Relaxed surfaces of Li3In17N18 (Pm)

Miller indices refer to the conventional cell with roughly a = 6.1 Å, b = 10.7 Å, c = 17.1 Å, beta = 90.1°. A slab's termination, or an adsorbate's site, needn't be the most stable one. Unless it was free, the lattice is the bulk crystal's, which may come from another functional.

A (001) slab (34 In, 6 Li and 36 N atoms), relaxed in r2SCAN with the first 37 atoms held:
76
Lattice="6.1229 0 0 0 10.7106 0 0 0 30.8114" pbc="T T F"
In 0.11 0 12.789
In 3.164 1.791 12.852
In 0.118 3.578 12.904
In 3.169 5.355 12.909
In 0.118 7.133 12.904
In 3.164 8.919 12.852
N 2.153 0 13.494
N 5.22 1.775 13.515
N 5.22 8.936 13.515
N 2.165 3.566 13.584
N 5.222 5.355 13.597
N 2.165 7.145 13.584
In 2.151 0 15.662
In 5.202 1.748 15.689
In 5.202 8.963 15.689
In 2.157 3.568 15.761
In 5.225 5.355 15.771
In 2.157 7.142 15.761
N 0.133 0 16.401
N 3.161 1.773 16.405
N 3.169 5.355 16.445
N 3.161 8.937 16.405
N 0.099 3.537 16.452
N 0.099 7.174 16.452
Li 0.588 1.103 17.982
Li 0.588 9.607 17.982
In 3.264 1.736 18.593
In 0.078 3.619 18.649
In 3.138 5.355 18.62
In 0.078 7.092 18.649
In 3.264 8.975 18.593
N 2.017 0 19.134
N 5.285 1.774 19.277
N 2.158 3.538 19.274
N 5.18 5.355 19.345
N 2.158 7.172 19.274
N 5.285 8.937 19.277
In 3.167 5.355 6.761
In 0.094 3.557 7.446
In 0.094 7.153 7.446
Li 0.115 0 7.473
In 3.184 1.767 7.472
In 3.184 8.944 7.472
N 2.112 0 7.773
N 5.25 1.748 7.78
N 2.176 3.611 7.794
N 5.167 5.355 7.806
N 2.176 7.1 7.794
N 5.25 8.962 7.78
In 2.141 0 9.994
In 5.233 1.782 10.003
In 2.168 3.609 10.03
In 5.187 5.355 10.044
In 2.168 7.102 10.03
In 5.233 8.928 10.003
N 0.105 0 10.634
N 3.167 1.792 10.636
N 3.167 8.919 10.636
N 0.11 3.576 10.677
N 3.17 5.355 10.734
N 0.11 7.134 10.677
Li 6.055 0 19.879
In 2.197 0 21.301
In 2.182 3.612 21.44
In 2.182 7.099 21.44
In 5.065 1.833 21.539
In 5.065 8.877 21.539
In 5.349 5.355 21.661
N 3.248 5.355 21.888
N 0.118 0 22.021
N 3.017 1.774 22.138
N 3.017 8.937 22.138
N 0.171 3.476 22.183
N 0.171 7.235 22.183
Li 1.184 1.813 23.148
Li 1.184 8.898 23.148

A (001) slab (34 In, 6 Li and 36 N atoms), relaxed in r2SCAN with the first 38 atoms held:
76
Lattice="6.1229 0 0 0 10.7106 0 0 0 30.8775" pbc="T T F"
Li 0.569 1.101 12.218
Li 0.569 9.609 12.218
In 3.232 1.73 12.916
In 3.114 5.355 12.896
In 3.232 8.98 12.916
In 0.064 3.619 12.966
In 0.064 7.091 12.966
N 1.974 0 13.454
N 5.27 1.764 13.568
N 2.145 3.545 13.57
N 5.149 5.355 13.631
N 2.145 7.166 13.57
N 5.27 8.947 13.568
Li 6.053 0 14.093
In 2.146 0 15.661
In 5.16 1.862 15.746
In 2.115 3.578 15.738
In 2.115 7.132 15.738
In 5.16 8.848 15.746
In 5.16 5.355 15.796
N 0.054 0 16.313
N 3.114 1.786 16.408
N 3.114 8.925 16.408
N 0.08 3.594 16.463
N 3.116 5.355 16.463
N 0.08 7.117 16.463
In 0.064 0 18.515
In 3.119 1.791 18.578
In 0.072 3.578 18.63
In 3.124 5.355 18.635
In 0.072 7.133 18.63
In 3.119 8.919 18.578
N 2.107 0 19.22
N 5.175 1.775 19.241
N 5.175 8.936 19.241
N 2.119 3.566 19.31
N 5.177 5.355 19.323
N 2.119 7.145 19.31
In 3.141 5.355 6.815
In 3.148 1.776 7.437
In 3.148 8.934 7.437
Li 0.08 0 7.463
In 0.061 3.557 7.475
In 0.061 7.153 7.475
N 2.086 0 7.72
N 5.21 1.747 7.768
N 2.142 3.607 7.82
N 5.142 5.355 7.85
N 2.142 7.103 7.82
N 5.21 8.964 7.768
In 2.108 0 9.939
In 5.171 1.741 9.99
In 5.171 8.97 9.99
In 2.138 3.592 10.063
In 5.174 5.355 10.086
In 2.138 7.118 10.063
N 0.102 0 10.66
N 3.122 1.774 10.67
N 0.072 3.538 10.714
N 3.139 5.355 10.73
N 0.072 7.172 10.714
N 3.122 8.937 10.67
In 2.103 0 21.363
In 5.064 1.738 21.5
In 2.163 3.608 21.477
In 2.163 7.102 21.477
In 5.064 8.973 21.5
In 5.329 5.355 21.624
N 3.23 5.355 21.906
N 3.007 1.765 22.131
N 0.124 3.447 22.132
N 0.124 7.264 22.132
N 3.007 8.945 22.131
N 0.104 0 22.221
Li 1.11 1.801 23.188
Li 1.11 8.91 23.188

A (010) slab (34 In, 6 Li and 36 N atoms), relaxed in r2SCAN with the first 26 atoms held:
76
Lattice="6.1229 0 0 0.0454 17.1489 0 0 0 24.4236" pbc="T T F"
In 5.251 9.8 10.135
In 5.238 15.528 10.111
N 2.204 0.546 11.811
N 0.144 3.369 11.81
In 2.202 4.06 11.841
N 2.21 6.237 11.839
N 2.236 11.976 11.818
N 0.181 14.766 11.838
In 2.217 15.517 11.84
In 0.123 1.171 11.892
In 0.163 6.917 11.851
N 0.171 9.084 11.867
In 2.206 9.809 11.851
In 0.155 12.58 11.892
N 5.225 0.476 13.628
In 3.183 1.201 13.628
N 3.214 3.376 13.628
In 5.27 4.049 13.628
N 5.268 6.223 13.628
In 3.215 6.912 13.628
N 3.206 9.084 13.628
In 5.251 9.75 13.628
N 5.24 11.915 13.628
In 3.205 12.651 13.628
N 3.224 14.82 13.628
In 5.284 15.455 13.628
Li 1.302 2.06 7.16
Li 1.229 13.561 7.201
Li 5.941 16.924 8.046
Li 5.98 11.295 8.125
N 0.288 3.297 8.248
N 2.244 6.414 8.245
N 1.993 0.69 8.286
N 0.131 9.292 8.268
N 1.888 12.094 8.296
N 0.227 14.925 8.266
In 2.02 4.378 8.535
In 0.34 7.228 8.477
In 2.113 10.04 8.51
In 2.11 15.816 8.599
Li 0.516 1.639 9.234
Li 0.452 13.207 9.254
In 5.316 4.081 9.916
In 3.239 12.646 9.943
N 5.258 0.524 10.018
In 3.264 1.289 9.952
N 3.268 3.468 10.039
N 5.294 6.288 10.011
In 3.251 6.954 10.049
N 5.266 11.959 10.014
N 3.221 9.119 10.063
N 3.239 14.803 10.077
N 2.167 0.492 15.422
In 0.131 1.172 15.444
N 0.151 3.339 15.42
In 2.183 4.038 15.444
N 2.196 6.204 15.417
N 0.152 9.062 15.421
In 2.183 9.759 15.449
N 2.193 11.922 15.415
In 0.157 12.602 15.448
N 0.17 14.766 15.425
In 2.198 15.478 15.45
In 0.166 6.897 15.451
In 3.365 1.313 17.001
In 5.076 4.164 16.997
In 3.391 7.024 16.998
In 5.077 9.884 17.001
In 3.389 12.745 16.998
In 5.094 15.6 16.998
N 5.265 0.491 17.216
N 3.171 3.356 17.215
N 5.292 6.206 17.213
N 3.177 9.066 17.212
N 5.289 11.924 17.218
N 3.191 14.786 17.214

A (100) slab (68 In, 12 Li and 72 N atoms), relaxed in r2SCAN with the first 58 atoms held:
152
Lattice="10.7106 0 0 0 17.149 0 0 0 26.5895" pbc="T T F"
In 1.838 1.607 11.741
In 8.873 1.607 11.741
In 5.355 1.68 11.788
N 5.355 5.22 11.753
In 1.862 7.335 11.77
In 8.848 7.335 11.77
In 5.355 7.385 11.77
N 1.775 10.83 11.794
N 8.936 10.83 11.794
N 5.355 10.912 11.796
In 1.748 13.004 11.782
In 8.963 13.004 11.782
In 5.355 13.086 11.805
N 5.355 16.659 11.769
N 1.764 5.156 11.874
N 8.947 5.156 11.874
N 1.774 16.591 11.874
N 8.937 16.591 11.874
Li 0 5.679 12.658
Li 0 17.139 12.664
N 0 2.164 12.823
N 3.565 2.366 12.81
N 7.146 2.366 12.81
In 3.619 4.552 12.789
In 7.091 4.552 12.789
N 0 7.899 12.788
N 3.594 8.048 12.814
N 7.117 8.048 12.814
In 0 10.101 12.804
In 3.578 10.216 12.813
In 7.133 10.216 12.813
N 0 13.713 12.837
N 3.537 13.764 12.803
N 7.174 13.764 12.803
In 3.619 15.961 12.788
In 7.092 15.961 12.788
Li 1.101 3.803 13.293
Li 9.609 3.803 13.293
Li 1.103 15.292 13.297
Li 9.607 15.292 13.297
N 0 5.035 14.701
N 0 16.441 14.729
In 3.567 1.61 14.844
In 7.143 1.61 14.844
In 3.578 7.318 14.848
In 7.132 7.318 14.848
N 0 10.801 14.849
In 0 1.483 14.894
N 3.545 5.151 14.872
N 7.166 5.151 14.872
In 0 7.242 14.879
N 3.566 10.89 14.861
N 7.145 10.89 14.861
In 0 12.969 14.853
In 3.568 13.067 14.86
In 7.142 13.067 14.86
N 3.538 16.58 14.87
N 7.172 16.58 14.87
Li 8.952 5.019 7.443
Li 1.773 16.445 7.457
N 7.286 5.12 8.621
N 10.602 5.134 8.647
N 3.423 16.59 8.641
N 3.553 5.13 8.728
N -0.001 10.83 8.716
N 3.572 10.841 8.727
N 7.139 10.909 8.738
N 7.163 16.542 8.745
N 0.112 16.55 8.653
In 7.134 1.427 8.911
In 3.567 1.505 8.936
In 3.58 7.173 8.903
In 7.139 7.182 8.925
In 10.7 12.865 8.924
In 0.01 1.456 8.961
In 10.708 7.195 8.974
In 3.577 12.869 8.961
In 7.138 12.945 8.968
N 8.921 2.324 9.641
In 5.395 4.525 9.598
In 5.304 15.966 9.615
N 1.779 2.375 9.666
N 5.368 2.353 9.658
In 1.746 4.546 9.742
N 1.797 8.033 9.67
N 5.365 8.054 9.656
N 8.909 8.055 9.681
In 1.785 10.209 9.666
In 5.367 10.239 9.67
In 8.913 10.232 9.663
N 1.778 13.744 9.676
N 5.331 13.811 9.693
N 8.951 13.781 9.691
In 8.973 15.941 9.756
In 8.957 4.464 9.914
In 1.758 15.875 9.925
N 1.775 2.313 15.771
N 5.355 2.271 15.818
N 8.936 2.313 15.771
In 5.355 4.431 15.84
N 1.783 7.983 15.8
N 5.355 8.006 15.845
N 8.927 7.983 15.801
In 1.793 10.145 15.82
In 8.917 10.144 15.82
In 5.355 10.17 15.823
N 1.773 13.708 15.821
N 5.355 13.729 15.824
N 8.938 13.708 15.82
In 5.355 15.897 15.848
In 1.721 4.488 15.932
In 8.99 4.488 15.933
In 1.73 15.891 15.95
In 8.98 15.891 15.949
In 1.808 1.611 17.912
In 8.902 1.61 17.912
N 5.356 5.148 17.922
In 1.849 7.327 17.904
In 8.861 7.327 17.904
N 1.797 10.823 17.902
N 8.914 10.824 17.902
N 5.355 10.894 17.905
N 5.355 16.583 17.94
In 5.355 1.607 17.983
N 1.64 5.167 18.01
N 9.071 5.167 18.012
In 5.355 7.298 17.99
In 1.78 13.016 17.987
In 8.931 13.016 17.987
In 5.355 13.069 17.976
N 1.665 16.568 18.007
N 9.045 16.568 18.006
Li 0 3.925 18.388
Li -0.001 15.402 18.371
In 3.492 4.332 18.638
In 7.219 4.332 18.639
In 3.499 15.74 18.644
In 7.212 15.74 18.643
In 0 9.992 18.667
In 3.59 10.002 18.66
In 7.121 10.002 18.66
N 0 2.102 18.821
N 3.57 2.297 18.827
N 7.141 2.296 18.827
N 0 7.931 18.839
N 0 13.587 18.822
N 3.581 7.971 18.903
N 7.13 7.972 18.903
N 3.569 13.695 18.853
N 7.142 13.695 18.852
Li 0.001 0.263 19.322
Li -0.001 6.022 19.273

A (110) slab (68 In, 12 Li and 72 N atoms), relaxed in r2SCAN with the first 52 atoms held:
152
Lattice="12.3372 0 0 0.0226 17.149 0 0 0 24.2995" pbc="T T F"
Li 8.037 3.809 10.717
Li 9.311 5.683 10.712
Li 8.049 15.298 10.719
Li 9.323 17.143 10.717
In 5.124 1.619 10.839
In 11.356 1.608 10.828
N 3.072 2.316 10.828
In 3.081 4.486 10.816
In 5.12 7.328 10.837
N 9.249 7.903 10.825
N 3.08 8.053 10.826
In 9.244 10.105 10.839
In 3.076 10.225 10.838
N 11.287 10.831 10.843
In 11.273 13.005 10.819
N 3.077 13.761 10.845
In 3.092 15.936 10.824
N 9.224 2.168 10.855
N 5.134 5.16 10.875
N 11.231 5.158 10.907
In 11.37 7.336 10.866
N 5.128 10.9 10.855
In 5.13 13.077 10.852
N 9.232 13.717 10.868
N 5.156 16.59 10.876
N 11.254 16.592 10.911
Li 9.949 3.806 11.81
Li 9.964 15.295 11.814
N 8.296 5.04 12.486
N 8.297 16.446 12.51
In 2.049 1.678 12.615
N 6.188 2.312 12.585
N 12.326 2.366 12.613
In 0.049 4.552 12.622
N 2.071 5.217 12.584
In 8.211 7.247 12.64
In 2.066 7.382 12.599
N 0.019 8.048 12.631
N 6.18 7.994 12.595
In 6.173 10.164 12.602
In 12.346 10.216 12.622
N 8.23 10.806 12.614
N 2.057 10.909 12.622
In 8.231 12.974 12.618
In 2.056 13.083 12.629
N 6.19 13.717 12.616
N 12.32 13.764 12.594
In 0.065 15.961 12.621
N 2.078 16.657 12.598
In 8.196 1.489 12.653
In 6.17 4.502 12.718
In 6.172 15.905 12.729
N 5.052 5.215 7.221
N 9.204 8.048 7.246
N 2.991 8.088 7.246
N 5.082 16.656 7.24
N 2.997 2.339 7.256
N 9.196 2.345 7.264
N 11.282 5.164 7.349
N 5.148 10.928 7.282
N 11.33 10.911 7.268
N 9.208 13.742 7.304
N 3.057 13.765 7.288
In 4.883 7.259 7.445
N 11.286 16.591 7.359
In 11.077 1.494 7.503
In 4.906 1.553 7.48
In 3.156 4.384 7.463
In 11.089 7.204 7.511
In 3.238 10.125 7.481
In 9.434 10.084 7.473
In 4.968 12.972 7.517
In 11.121 12.959 7.479
In 3.191 15.816 7.47
In 9.38 4.365 7.67
In 9.39 15.773 7.681
In 8.145 1.601 8.95
In 8.126 7.35 8.946
In 2.005 1.634 9.015
N 12.325 2.34 9.044
In 6.08 4.561 8.96
In 2.02 7.368 9.013
N 6.105 8.05 9.028
In 6.15 10.213 9.027
In 12.341 10.213 9.015
In 2.025 13.086 9.034
In 6.103 15.968 8.966
N 6.132 2.379 9.052
In 12.286 4.506 9.115
N 2.004 5.205 9.069
N 12.327 8.053 9.053
N 8.204 10.838 9.067
N 2.032 10.922 9.064
In 8.232 13.001 9.051
N 12.329 13.75 9.068
N 6.2 13.785 9.086
In 12.292 15.924 9.123
N 2.012 16.62 9.067
N 8.118 5.187 9.156
N 8.131 16.605 9.157
In 5.185 1.58 14.344
N 9.313 2.357 14.315
In 5.086 7.308 14.332
In 3.1 15.976 14.345
In 11.312 1.6 14.405
N 3.149 2.368 14.432
In 3.068 4.555 14.353
N 11.267 5.154 14.419
In 11.344 7.312 14.426
N 3.078 8.049 14.411
N 9.318 7.995 14.354
In 9.306 10.146 14.392
In 3.101 10.216 14.429
N 5.162 10.828 14.419
N 11.317 10.898 14.412
In 11.306 13.07 14.432
N 9.254 13.68 14.419
N 3.18 13.778 14.433
N 11.253 16.576 14.401
In 9.143 4.524 14.487
N 5.122 5.136 14.519
In 5.229 13 14.454
In 9.137 15.865 14.511
N 5.148 16.576 14.535
In 8.24 1.48 15.91
Li 5.012 3.635 15.921
In 6.341 9.895 15.949
In 8.01 12.725 15.908
In 0.18 15.805 15.948
In 1.901 1.486 15.951
In 0.169 4.329 15.952
In 1.877 7.198 15.98
In 8.279 7.237 16.036
In 0.201 10.074 15.966
In 1.901 12.948 15.954
Li 5.009 15.137 15.97
Li 6.204 5.804 16.082
N 6.221 7.835 16.117
Li 6.181 0.12 16.204
N 6.254 2.209 16.191
N 12.328 2.28 16.17
N 2.087 5.147 16.179
N 8.1 5.19 16.214
N 12.319 8.031 16.197
N 8.257 10.694 16.172
N 2.097 10.904 16.187
N 6.257 13.775 16.204
N 12.338 13.757 16.178
N 2.116 16.583 16.166
N 8.126 16.616 16.203
Li 7.309 3.698 17.039
Li 7.404 15.123 17.021
